Relaxed surfaces of Ta9Au2 (I4/mmm)

Miller indices refer to the conventional cell with roughly a = 3.3 Å, c = 35.3 Å. A slab's termination, or an adsorbate's site, needn't be the most stable one. Unless it was free, the lattice is the bulk crystal's, which may come from another functional.

A (001) slab (2 Au and 9 Ta atoms), relaxed in r2SCAN:
11
Lattice="3.3355 0 0 0 3.3355 0 0 0 30.9401" pbc="T T F"
Au 0 0 7.438
Ta 1.668 1.668 9.004
Ta 0 0 10.553
Ta 1.668 1.668 12.165
Ta 0 0 13.847
Ta 1.668 1.668 15.47
Ta 0 0 17.093
Ta 1.668 1.668 18.775
Ta 0 0 20.387
Ta 1.668 1.668 21.936
Au 0 0 23.502

A (001) slab (2 Au and 9 Ta atoms), relaxed in RPBE:
11
Lattice="3.3695 0 0 0 3.3695 0 0 0 31.1269" pbc="T T F"
Au 0 0 7.408
Ta 1.685 1.685 9.034
Ta 0 0 10.593
Ta 1.685 1.685 12.223
Ta 0 0 13.923
Ta 1.685 1.685 15.563
Ta 0 0 17.204
Ta 1.685 1.685 18.904
Ta 0 0 20.534
Ta 1.685 1.685 22.092
Au 0 0 23.718

A (001) slab with CO added as an adsorbate (8 Au, 1 C, 1 O and 36 Ta atoms), relaxed in RPBE with the first 24 atoms held:
46
Lattice="6.739 0 0 0 6.739 0 0 0 31.1269" pbc="T T F"
Au 0 0 6.158
Au 3.37 0 6.158
Au 0 3.37 6.158
Au 3.37 3.37 6.158
Ta 1.685 1.685 7.784
Ta 5.054 1.685 7.784
Ta 1.685 5.054 7.784
Ta 5.054 5.054 7.784
Ta 0 0 9.343
Ta 3.37 0 9.343
Ta 0 3.37 9.343
Ta 3.37 3.37 9.343
Ta 1.685 1.685 10.973
Ta 5.054 1.685 10.973
Ta 1.685 5.054 10.973
Ta 5.054 5.054 10.973
Ta 0 0 12.673
Ta 3.37 0 12.673
Ta 0 3.37 12.673
Ta 3.37 3.37 12.673
Ta 1.685 1.685 14.313
Ta 5.054 1.685 14.313
Ta 1.685 5.054 14.313
Ta 5.054 5.054 14.313
Ta 0.001 0 15.952
Ta 3.367 0 15.952
Ta 0.001 3.366 15.952
Ta 3.367 3.366 15.952
Ta 1.685 1.683 17.632
Ta 5.053 5.05 17.623
Ta 5.053 1.683 17.655
Ta 1.685 5.049 17.655
Ta 0.019 0.016 19.264
Ta 3.349 0.015 19.267
Ta 0.018 3.345 19.269
Ta 3.35 3.345 19.272
Ta 5.057 5.056 20.685
Ta 5.056 1.673 20.805
Ta 1.68 5.054 20.801
Ta 1.681 1.673 21.179
Au 3.515 3.513 22.423
Au 6.588 3.511 22.428
Au 3.513 6.578 22.435
Au 6.59 6.58 22.44
C 1.69 1.691 23.384
O 1.693 1.697 24.562

A (001) slab with CO added as an adsorbate (8 Au, 1 C, 1 O and 36 Ta atoms), relaxed in RPBE with the first 24 atoms held:
46
Lattice="6.739 0 0 0 6.739 0 0 0 31.1269" pbc="T T F"
Au 0 0 6.158
Au 3.37 0 6.158
Au 0 3.37 6.158
Au 3.37 3.37 6.158
Ta 1.685 1.685 7.784
Ta 5.054 1.685 7.784
Ta 1.685 5.054 7.784
Ta 5.054 5.054 7.784
Ta 0 0 9.343
Ta 3.37 0 9.343
Ta 0 3.37 9.343
Ta 3.37 3.37 9.343
Ta 1.685 1.685 10.973
Ta 5.054 1.685 10.973
Ta 1.685 5.054 10.973
Ta 5.054 5.054 10.973
Ta 0 0 12.673
Ta 3.37 0 12.673
Ta 0 3.37 12.673
Ta 3.37 3.37 12.673
Ta 1.685 1.685 14.313
Ta 5.054 1.685 14.313
Ta 1.685 5.054 14.313
Ta 5.054 5.054 14.313
Ta 0 0 15.947
Ta 3.37 0 15.949
Ta 0 3.37 15.949
Ta 3.37 3.37 15.945
Ta 1.666 1.666 17.652
Ta 5.073 1.666 17.652
Ta 1.666 5.073 17.652
Ta 5.073 5.073 17.652
Ta 3.37 3.37 19.226
Ta 3.37 0.001 19.267
Ta 0 3.37 19.267
Ta 0 0 19.376
Ta 1.747 1.748 20.838
Ta 4.992 1.748 20.838
Ta 1.747 4.993 20.838
Ta 4.992 4.993 20.838
Au 0 -0.001 22.432
Au 3.37 0 22.46
Au 0 3.375 22.46
Au 3.37 3.371 22.571
C 0 0.028 24.473
O 0 0.045 25.625
